Relaxed surfaces of BiLiNaKO4 (P2/c)

Miller indices refer to the conventional cell with roughly a = 6.2 Å, b = 6.5 Å, c = 5.6 Å, beta = 112.0°. A slab's termination, or an adsorbate's site, needn't be the most stable one. Unless it was free, the lattice is the bulk crystal's, which may come from another functional.

A (10-1) slab (6 Bi, 6 K, 6 Li, 6 Na and 24 O atoms), relaxed in r2SCAN+rVV10:
48
Lattice="6.6523 0 0 0 6.7375 0 0 0 27.6782" pbc="T T F"
K 1.142 4.289 7.463
O 2.99 6.246 7.799
O 3.02 2.48 7.861
Na 1.108 1.002 8.001
Bi 4.385 0.949 8.093
O 5.846 2.391 8.056
Li 4.434 3.907 8.229
O 5.986 6.176 8.168
O 4.51 4.388 10.136
O 4.434 0.688 10.196
Na 2.606 5.84 10.21
Bi 5.962 5.842 10.289
K 2.552 2.676 10.361
Li 5.969 2.819 10.358
O 0.732 4.386 10.36
O 0.83 0.652 10.512
O 5.967 2.395 12.441
O 5.878 6.104 12.448
Na 4.058 0.905 12.614
Bi 0.733 0.92 12.663
Li 0.707 3.977 12.741
K 4.061 4.154 12.674
O 2.168 2.372 12.914
O 2.254 6.114 12.864
O 0.609 0.623 14.814
O 0.695 4.366 14.765
Li 2.156 2.76 14.937
K 5.455 2.583 15.005
Bi 2.13 5.818 15.015
Na 5.458 5.832 15.064
O 3.637 0.634 15.231
O 3.548 4.343 15.238
O 2.033 6.086 17.166
O 2.131 2.351 17.318
Li 3.547 3.918 17.32
K 0.311 4.061 17.317
Bi 3.553 0.895 17.389
Na 0.257 0.897 17.468
O 5.005 2.349 17.542
O 5.081 6.049 17.482
Li 5.081 2.831 19.449
O 3.529 0.562 19.51
O 3.669 4.347 19.622
Bi 5.131 5.789 19.586
Na 1.755 5.736 19.677
O 6.495 4.257 19.817
O 6.525 0.492 19.879
K 1.721 2.449 20.215
